Relaxed structures from a DFT study of O on N's site at the threading mixed (a+c) dislocation in AlN (P63mc)

They can include metastable forms and reference structures, such as a clean host or a free molecule. Learned potentials proposed many of the starting structures, and made any amorphous part.

The defect in the dipole's cell (Al336N335O, charge +1), relaxed in r2SCAN:
672
Lattice="18.421 -18.8895 1.8583 18.7425 18.8895 -2.6399 0 0 9.9566" pbc="T T T"
N 22.888 11.66 -1.557
N 16.703 11.747 -1.48
Al 27.483 7.236 -1.413
N 19.825 11.702 -1.437
N 15.292 14.511 -1.377
Al 25.933 9.856 -1.277
N 18.457 14.425 -1.261
N 21.547 14.381 -1.293
Al 24.431 7.211 -1.085
Al 13.502 9.947 -1.148
Al 26.065 4.58 -1.047
Al 15.114 7.206 -0.999
Al 22.87 9.875 -1.009
Al 24.455 12.523 -1.03
N 20.377 17.102 -0.987
N 17.292 17.159 -0.982
Al 18.26 7.216 -0.888
Al 21.366 7.204 -0.915
Al 16.654 9.924 -0.947
Al 19.784 9.899 -0.9
Al 15.137 12.662 -0.942
Al 27.888 2.031 -0.769
Al 16.838 4.515 -0.796
Al 19.96 4.519 -0.769
Al 23.036 4.521 -0.843
Al 18.295 12.604 -0.806
Al 21.4 12.573 -0.834
Al 34.481 0.982 -0.655
Al 31.398 1.25 -0.68
Al 24.847 1.85 -0.67
Al 18.685 1.819 -0.574
Al 21.772 1.819 -0.598
Al 16.944 15.337 -0.616
Al 20.058 15.286 -0.589
Al 29.573 -0.487 -0.519
Al 23.593 -0.878 -0.372
Al 26.663 -0.803 -0.378
N 31.872 4.676 -0.305
Al 18.891 18.009 -0.287
Al 25.462 -3.562 -0.095
Al 9.439 0.451 -0.074
Al 33.41 3.703 -0.098
N 30.384 -4.283 -0.013
Al 6.547 0.776 0.049
N 7.093 4.417 -0.015
Al 28.651 -3.455 0.125
Al 3.488 0.865 0.055
Al 27.197 -6.24 0.199
Al 13.18 -3.684 0.235
N 28.981 4.641 0.326
N 8.837 7.103 0.31
Al 5.431 3.535 0.387
N 10.373 4.272 0.482
N 27.437 7.25 0.467
N 10.408 9.921 0.467
Al 30.361 -6.123 0.555
N 8.714 -4.668 0.626
Al 8.622 3.429 0.6
N 25.895 9.882 0.608
Al 11.766 -6.375 0.707
Al 30.549 3.868 0.726
Al 7.205 6.203 0.708
N 11.967 7.118 0.658
N 7.168 -7.276 0.784
N 26.052 4.559 0.834
N 24.412 7.212 0.801
N 13.521 9.949 0.769
N 32.628 -1.581 0.894
Al 29.014 6.399 0.884
N 15.128 7.194 0.914
N 22.848 9.891 0.883
N 24.407 12.562 0.858
Al 10.253 -9.022 0.973
Al 10.269 -3.881 0.993
N 13.682 4.41 0.968
N 23.046 4.506 1.05
Al 10.37 6.123 1.047
N 18.269 7.21 1.016
N 21.364 7.202 0.98
Al 27.468 9.007 1.036
N 16.663 9.928 0.961
N 19.777 9.908 1
N 15.154 12.676 0.967
Al 32.226 -3.405 1.091
N 27.938 1.953 1.114
N 16.858 4.494 1.111
N 19.977 4.505 1.131
N 18.282 12.624 1.097
N 21.368 12.6 1.062
Al 8.74 -6.417 1.196
N 5.813 -4.574 1.157
N 31.42 1.391 1.216
N 24.874 1.821 1.229
Al 11.943 8.975 1.202
N 34.492 1.037 1.251
N 12.505 1.607 1.332
N 15.611 1.759 1.318
N 18.707 1.798 1.328
N 21.795 1.799 1.303
Al 25.979 6.346 1.305
N 20.009 15.323 1.312
N 16.904 15.362 1.289
N 29.551 -0.529 1.352
Al 27.619 3.744 1.389
Al 13.561 6.258 1.421
Al 24.404 8.986 1.365
Al 13.521 11.787 1.363
N 7.789 -1.969 1.492
N 20.531 -0.912 1.541
N 23.612 -0.903 1.527
N 26.671 -0.839 1.516
Al 12.171 3.434 1.547
Al 22.927 6.306 1.541
Al 15.079 9.024 1.46
Al 21.329 8.991 1.548
Al 22.904 11.654 1.532
N 4.716 -1.834 1.595
N 11.321 -1.334 1.633
N 14.357 -1 1.638
N 17.445 -0.923 1.575
Al 34.254 -0.799 1.593
Al 24.615 3.632 1.642
Al 16.717 6.315 1.598
Al 19.839 6.312 1.633
Al 18.221 9.015 1.578
Al 16.691 11.729 1.589
Al 19.824 11.69 1.642
N 18.847 18.054 1.611
N 22.319 -14.378 1.71
N 19.207 -14.331 1.725
Al 7.375 -3.751 1.72
N 22.351 -3.621 1.747
Al 31.313 -0.509 1.744
Al 15.328 3.581 1.721
Al 15.26 14.46 1.684
N 19.252 -3.618 1.765
N 25.483 -3.595 1.813
N 9.413 0.483 1.789
Al 18.455 3.613 1.778
Al 21.551 3.611 1.754
N 33.389 3.785 1.773
Al 18.435 14.395 1.812
Al 21.533 14.357 1.79
Al 18.83 -17.982 1.936
N 16.153 -14.269 1.883
N 20.934 -11.665 1.866
N 24.08 -11.733 1.941
N 22.539 -9.025 1.937
N 20.945 -6.318 1.893
N 24.065 -6.325 1.929
N 16.181 -3.639 1.871
N 6.555 0.818 1.938
Al 23.378 0.918 1.944
Al 26.477 0.996 1.882
Al 29.574 1.383 1.911
N 17.838 -11.643 1.982
N 19.448 -8.996 1.963
N 17.853 -6.313 1.972
Al 4.383 -3.645 1.97
N 28.669 -3.471 2.023
Al 14.132 0.831 2.013
N 3.505 0.898 1.953
Al 17.203 0.897 1.996
Al 20.288 0.906 1.981
Al 33.033 2.003 2.024
N 16.352 -8.981 2.139
N 25.692 -9.026 2.068
N 27.219 -6.259 2.109
N 13.156 -3.762 2.103
Al 17.274 17.119 2.093
Al 20.353 17.071 2.088
Al 20.729 -15.301 2.212
N 14.771 -11.608 2.249
N 14.785 -6.344 2.19
Al 19.024 -1.8 2.218
Al 22.11 -1.797 2.195
Al 25.202 -1.761 2.207
Al 28.296 -1.626 2.207
Al 11.173 0.519 2.177
Al 17.659 -15.262 2.292
Al 15.952 -1.825 2.288
Al 9.485 -1.493 2.331
Al 6.337 -1.021 2.272
Al 3.232 -0.927 2.325
N 5.448 3.575 2.293
Al 22.482 -12.619 2.433
N 13.271 -8.974 2.45
Al 20.822 -4.498 2.393
Al 23.943 -4.492 2.415
Al 12.901 -1.971 2.396
Al 19.369 -12.584 2.46
Al 19.411 -7.19 2.544
Al 22.511 -7.201 2.514
N 30.407 -6.13 2.477
Al 17.746 -4.503 2.464
N 8.63 3.435 2.489
N 30.415 3.709 2.497
Al 16.313 -12.541 2.646
Al 17.898 -9.882 2.634
Al 20.987 -9.9 2.551
Al 24.116 -9.933 2.572
Al 25.656 -7.19 2.615
N 11.717 -6.345 2.586
Al 27.123 -4.407 2.562
Al 8.19 1.59 2.646
N 7.224 6.227 2.616
N 11.727 -11.599 2.666
Al 16.346 -7.201 2.702
Al 14.721 -4.552 2.658
Al 5.106 1.739 2.65
Al 2.021 1.797 2.652
Al 27.255 -9.945 2.76
N 10.144 -3.662 2.765
Al 31.956 4.606 2.807
N 28.957 6.362 2.765
Al 14.838 -9.857 2.884
N 10.206 -8.997 2.854
Al 28.806 -7.115 2.872
N 27.422 8.981 2.92
Al 13.292 -12.487 3.038
Al 13.296 -7.209 3.012
N 32.167 -3.428 2.97
Al 7.101 4.371 3.048
N 10.42 6.127 2.97
N 8.687 -6.363 3.075
Al 11.703 -4.555 3.101
Al 30.431 -4.294 3.074
N 11.974 8.963 3.119
N 25.927 6.313 3.191
Al 11.786 -9.856 3.264
N 27.522 3.67 3.254
N 13.586 6.243 3.332
N 24.368 8.969 3.254
N 13.544 11.795 3.28
Al 10.26 -7.249 3.446
N 12.146 3.448 3.437
Al 29.088 4.617 3.443
N 22.887 6.281 3.436
Al 8.815 7.088 3.37
N 15.094 9.022 3.371
N 21.31 8.985 3.444
N 22.888 11.66 3.422
N 34.219 -0.762 3.485
N 24.551 3.589 3.533
N 16.711 6.3 3.503
N 19.815 6.294 3.533
N 18.218 9.014 3.482
Al 10.387 9.916 3.529
N 16.703 11.748 3.498
N 19.825 11.702 3.541
N 7.277 -3.665 3.587
N 31.294 -0.523 3.615
N 15.304 3.559 3.627
Al 10.429 4.298 3.57
Al 27.483 7.236 3.566
N 15.293 14.511 3.601
Al 8.83 -4.626 3.743
N 18.42 3.586 3.682
N 21.504 3.577 3.653
Al 11.954 7.128 3.719
Al 25.933 9.856 3.702
N 18.457 14.425 3.717
N 21.547 14.381 3.686
N 18.847 -17.945 3.837
N 23.329 0.876 3.846
N 26.429 0.948 3.785
N 29.532 1.326 3.801
Al 13.502 9.947 3.83
Al 7.214 -7.258 3.881
N 4.317 -3.597 3.862
N 14.105 0.796 3.909
N 17.167 0.861 3.895
N 20.244 0.869 3.881
N 33.022 2.052 3.904
Al 26.065 4.58 3.932
Al 24.431 7.211 3.893
Al 24.455 12.523 3.949
Al 32.628 -1.651 3.965
Al 13.661 4.453 4.029
Al 15.114 7.206 3.979
Al 16.655 9.925 4.032
Al 22.87 9.875 3.97
Al 15.138 12.662 4.036
N 20.377 17.103 3.991
N 17.293 17.159 3.997
N 20.745 -15.267 4.113
N 18.984 -1.839 4.117
N 22.071 -1.837 4.095
N 25.168 -1.804 4.109
N 28.256 -1.688 4.103
N 11.155 0.551 4.053
Al 23.036 4.521 4.136
Al 18.26 7.216 4.091
Al 21.366 7.204 4.063
Al 19.784 9.899 4.078
Al 21.4 12.573 4.144
N 17.668 -15.224 4.186
N 15.912 -1.867 4.184
N 9.427 -1.383 4.233
N 6.278 -0.964 4.175
N 3.178 -0.877 4.225
Al 27.889 2.031 4.209
Al 16.838 4.515 4.182
Al 19.96 4.519 4.209
Al 18.295 12.605 4.173
N 22.482 -12.59 4.334
Al 5.826 -4.597 4.254
N 20.793 -4.532 4.291
N 23.926 -4.522 4.322
N 12.883 -2.026 4.275
Al 34.481 0.981 4.324
Al 31.398 1.25 4.298
Al 24.848 1.85 4.308
N 19.379 -12.558 4.354
N 20.982 -9.894 4.444
N 19.388 -7.212 4.438
N 22.504 -7.223 4.417
N 17.706 -4.537 4.357
Al 12.506 1.672 4.402
Al 15.595 1.791 4.392
Al 18.685 1.819 4.404
Al 21.772 1.819 4.381
Al 16.944 15.337 4.363
Al 20.058 15.286 4.389
N 16.305 -12.511 4.531
N 17.888 -9.87 4.525
N 24.115 -9.921 4.479
N 25.661 -7.206 4.528
N 14.663 -4.589 4.542
N 27.119 -4.444 4.479
Al 29.573 -0.487 4.459
N 8.138 1.656 4.538
Al 17.362 -17.04 4.565
N 16.308 -7.217 4.591
Al 7.736 -2.044 4.591
Al 20.511 -0.889 4.618
Al 23.594 -0.878 4.606
Al 26.663 -0.802 4.6
N 1.978 1.846 4.552
N 5.064 1.791 4.55
N 27.275 -9.954 4.677
Al 4.687 -1.869 4.673
Al 11.291 -1.214 4.727
Al 14.342 -0.956 4.714
Al 17.428 -0.895 4.652
N 31.872 4.676 4.673
Al 18.891 18.01 4.692
Al 19.242 -14.379 4.809
Al 22.343 -14.423 4.785
N 14.806 -9.861 4.77
N 28.833 -7.135 4.791
Al 19.237 -3.594 4.844
Al 22.334 -3.596 4.821
N 13.253 -12.501 4.916
N 13.243 -7.237 4.897
Al 25.463 -3.562 4.884
Al 9.439 0.45 4.904
Al 33.41 3.702 4.88
Al 16.209 -14.313 4.976
Al 24.082 -11.751 5.006
Al 20.948 -11.709 4.962
Al 22.557 -9.012 5.027
Al 20.939 -6.298 4.968
Al 24.059 -6.3 5.003
N 11.621 -4.635 4.97
N 30.386 -4.282 4.966
Al 16.177 -3.608 4.956
Al 6.548 0.775 5.027
Al 3.488 0.864 5.033
N 7.093 4.415 4.963
Al 17.868 -11.662 5.064
N 11.742 -9.878 5.146
Al 19.438 -8.984 5.058
Al 25.687 -9.022 5.136
Al 17.849 -6.291 5.056
Al 28.652 -3.455 5.104
Al 16.367 -8.976 5.228
Al 27.199 -6.24 5.178
Al 13.179 -3.684 5.214
Al 14.82 -11.631 5.342
N 10.204 -7.28 5.326
Al 14.799 -6.32 5.284
N 28.981 4.641 5.305
N 8.837 7.103 5.288
Al 5.433 3.531 5.362
N 27.437 7.25 5.445
N 10.409 9.921 5.446
Al 13.308 -8.986 5.544
Al 30.362 -6.123 5.533
N 10.373 4.271 5.46
N 8.713 -4.668 5.604
Al 8.623 3.428 5.577
N 11.967 7.118 5.637
N 25.895 9.882 5.587
Al 11.765 -6.375 5.685
Al 30.549 3.867 5.704
Al 7.206 6.202 5.682
N 13.522 9.949 5.748
Al 11.783 -11.627 5.764
N 7.168 -7.275 5.762
N 26.052 4.559 5.812
N 24.412 7.212 5.78
N 24.407 12.562 5.836
N 32.628 -1.581 5.873
N 13.682 4.41 5.946
Al 29.014 6.399 5.862
N 15.128 7.194 5.892
N 16.663 9.928 5.939
N 22.847 9.891 5.862
N 15.154 12.676 5.946
Al 10.252 -9.022 5.951
Al 10.269 -3.88 5.972
N 23.046 4.506 6.028
Al 10.37 6.122 6.025
N 18.269 7.21 5.994
N 21.364 7.202 5.959
Al 27.467 9.007 6.014
N 19.777 9.908 5.978
N 21.368 12.6 6.041
N 5.813 -4.573 6.135
Al 32.226 -3.405 6.07
N 27.938 1.953 6.093
N 16.858 4.494 6.09
N 19.977 4.505 6.11
N 18.282 12.624 6.075
Al 8.739 -6.417 6.175
N 34.493 1.037 6.23
N 31.42 1.391 6.194
N 24.874 1.821 6.208
Al 11.944 8.974 6.18
N 29.552 -0.529 6.33
N 12.505 1.607 6.31
N 15.611 1.759 6.296
N 18.707 1.798 6.307
N 21.795 1.799 6.282
Al 25.979 6.346 6.283
Al 24.404 8.986 6.343
Al 13.521 11.787 6.341
N 20.009 15.323 6.29
N 16.904 15.362 6.267
Al 27.619 3.744 6.367
Al 13.561 6.258 6.4
Al 15.079 9.024 6.438
N 17.321 -16.994 6.462
N 7.789 -1.968 6.471
N 20.531 -0.912 6.519
N 23.613 -0.903 6.506
N 26.672 -0.839 6.494
Al 12.171 3.434 6.525
Al 22.926 6.306 6.519
Al 21.329 8.991 6.526
Al 22.904 11.654 6.51
N 4.716 -1.833 6.574
N 11.321 -1.334 6.611
N 14.357 -1 6.617
N 17.445 -0.923 6.553
Al 34.254 -0.799 6.571
Al 24.615 3.632 6.62
Al 16.717 6.315 6.576
Al 19.839 6.312 6.611
Al 18.221 9.015 6.557
Al 16.691 11.729 6.567
Al 19.824 11.69 6.62
N 18.846 18.054 6.59
N 22.321 -14.385 6.69
N 19.206 -14.338 6.705
Al 7.375 -3.75 6.699
N 19.251 -3.618 6.744
N 22.352 -3.622 6.726
Al 31.313 -0.509 6.723
Al 15.328 3.581 6.699
Al 21.551 3.611 6.733
Al 15.26 14.46 6.663
N 16.181 -3.639 6.849
N 25.484 -3.595 6.792
N 9.413 0.484 6.767
Al 18.455 3.613 6.756
N 33.388 3.785 6.751
Al 18.435 14.395 6.791
Al 21.533 14.358 6.768
Al 18.83 -17.983 6.914
N 16.152 -14.271 6.861
N 20.934 -11.687 6.876
N 24.08 -11.736 6.917
N 22.548 -9.024 6.948
N 20.945 -6.319 6.869
N 24.068 -6.324 6.91
Al 4.383 -3.644 6.948
N 6.555 0.82 6.917
N 3.505 0.901 6.932
Al 23.378 0.918 6.923
Al 26.477 0.996 6.861
Al 29.574 1.383 6.89
N 17.838 -11.647 6.957
N 19.441 -8.997 6.972
N 25.695 -9.026 7.049
N 17.851 -6.313 6.953
N 28.67 -3.471 7.002
Al 14.132 0.831 6.992
Al 17.203 0.897 6.974
Al 20.288 0.906 6.959
Al 33.032 2.003 7.003
N 16.349 -8.982 7.119
N 27.22 -6.259 7.088
N 13.156 -3.762 7.081
Al 17.274 17.12 7.071
Al 20.353 17.072 7.067
Al 20.729 -15.304 7.189
N 14.77 -11.609 7.228
N 14.784 -6.344 7.169
Al 19.024 -1.801 7.195
Al 22.11 -1.797 7.172
Al 25.202 -1.761 7.185
Al 28.296 -1.626 7.186
Al 11.173 0.519 7.156
Al 17.658 -15.265 7.268
Al 15.952 -1.825 7.266
Al 9.485 -1.492 7.309
Al 6.337 -1.02 7.25
Al 3.232 -0.926 7.303
N 5.448 3.579 7.271
Al 19.365 -12.593 7.43
Al 22.486 -12.628 7.404
Al 20.988 -9.908 7.423
N 13.27 -8.975 7.429
Al 17.745 -4.503 7.441
Al 20.822 -4.5 7.367
Al 23.944 -4.492 7.391
Al 12.901 -1.971 7.374
Al 24.122 -9.937 7.541
Al 19.41 -7.188 7.513
Al 22.512 -7.2 7.484
N 30.407 -6.13 7.455
Al 27.123 -4.407 7.54
N 8.63 3.435 7.467
N 30.415 3.709 7.476
Al 16.312 -12.543 7.62
N 11.726 -11.599 7.644
Al 17.893 -9.887 7.602
Al 25.657 -7.191 7.591
N 11.717 -6.345 7.565
Al 14.72 -4.552 7.636
Al 8.191 1.59 7.625
Al 5.106 1.74 7.629
Al 2.021 1.798 7.631
N 7.223 6.227 7.593
Al 27.257 -9.946 7.736
Al 16.345 -7.202 7.678
N 10.144 -3.662 7.744
N 28.957 6.362 7.743
N 10.205 -8.997 7.832
Al 31.956 4.606 7.786
Al 14.836 -9.858 7.86
Al 28.806 -7.115 7.85
N 32.167 -3.428 7.948
N 10.42 6.126 7.948
N 27.423 8.981 7.898
Al 13.292 -12.487 8.015
Al 13.295 -7.209 7.99
Al 7.103 4.371 8.027
N 8.686 -6.363 8.054
Al 11.702 -4.555 8.079
Al 30.431 -4.294 8.053
N 11.973 8.963 8.097
Al 11.785 -9.856 8.242
N 27.522 3.67 8.232
N 25.927 6.313 8.17
N 24.368 8.969 8.232
N 13.586 6.243 8.31
Al 8.816 7.087 8.349
N 15.094 9.022 8.349
N 13.543 11.795 8.259
Al 10.259 -7.249 8.425
N 12.146 3.448 8.416
Al 29.088 4.617 8.421
N 22.887 6.281 8.414
N 21.31 8.985 8.422
N 34.219 -0.761 8.463
N 24.551 3.589 8.512
Al 10.429 4.298 8.549
N 16.711 6.3 8.482
N 19.815 6.294 8.511
N 18.218 9.014 8.46
Al 10.387 9.916 8.508
N 7.277 -3.664 8.565
N 31.294 -0.523 8.593
N 15.304 3.559 8.606
N 21.504 3.577 8.632
Al 8.829 -4.626 8.721
N 18.42 3.586 8.66
Al 11.954 7.128 8.697
N 18.847 -17.944 8.816
N 4.316 -3.597 8.84
N 23.329 0.875 8.824
N 26.429 0.948 8.763
N 29.532 1.326 8.779
Al 7.214 -7.258 8.859
Al 32.628 -1.65 8.944
N 14.105 0.795 8.887
N 17.167 0.861 8.873
N 20.244 0.869 8.86
N 33.022 2.053 8.882
N 11.155 0.551 9.031
Al 13.661 4.453 9.007
N 20.745 -15.262 9.092
N 18.984 -1.839 9.095
N 22.071 -1.837 9.073
N 25.167 -1.805 9.087
N 28.256 -1.688 9.081
N 17.668 -15.221 9.165
Al 5.825 -4.597 9.232
N 15.912 -1.867 9.163
N 9.426 -1.383 9.211
N 6.278 -0.962 9.153
N 3.177 -0.876 9.204
N 22.483 -12.577 9.31
N 19.378 -12.546 9.33
N 17.709 -4.538 9.335
N 20.793 -4.532 9.268
N 23.922 -4.525 9.299
N 12.883 -2.026 9.254
O 20.98 -9.898 9.391
N 19.399 -7.218 9.412
N 22.49 -7.232 9.391
Al 12.506 1.672 9.38
Al 15.595 1.791 9.371
Al 17.361 -17.04 9.544
N 16.306 -12.512 9.508
N 17.9 -9.878 9.498
N 24.104 -9.929 9.452
N 25.656 -7.209 9.505
N 14.664 -4.59 9.52
N 27.117 -4.445 9.457
N 8.138 1.657 9.516
N 1.977 1.849 9.53
N 5.063 1.795 9.529
N 16.314 -7.219 9.568
Al 7.736 -2.043 9.569
Al 17.428 -0.895 9.631
Al 20.51 -0.888 9.597
N 27.272 -9.955 9.654
N 14.809 -9.863 9.747
Al 4.686 -1.868 9.651
Al 11.291 -1.214 9.706
Al 14.342 -0.956 9.692
Al 19.24 -14.38 9.788
Al 22.344 -14.425 9.764
N 28.832 -7.135 9.769
Al 19.237 -3.592 9.823
Al 22.333 -3.594 9.8
N 13.253 -12.501 9.894
N 13.245 -7.238 9.874
N 11.623 -4.636 9.948
Al 16.177 -3.608 9.934
Al 16.207 -14.314 9.955
Al 20.946 -11.761 9.952
Al 24.089 -11.755 9.993
Al 22.605 -8.985 10.02
Al 17.85 -6.289 10.035
Al 20.938 -6.29 9.954
Al 24.059 -6.298 9.982
Al 17.862 -11.666 10.051
N 11.743 -9.879 10.124
Al 19.396 -8.958 10.052
Al 25.69 -9.022 10.116
Al 16.366 -8.977 10.207
Al 14.82 -11.633 10.322
N 10.205 -7.28 10.305
Al 14.801 -6.321 10.262
Al 13.31 -8.987 10.523
Al 11.783 -11.627 10.743
N 17.322 -16.992 11.441
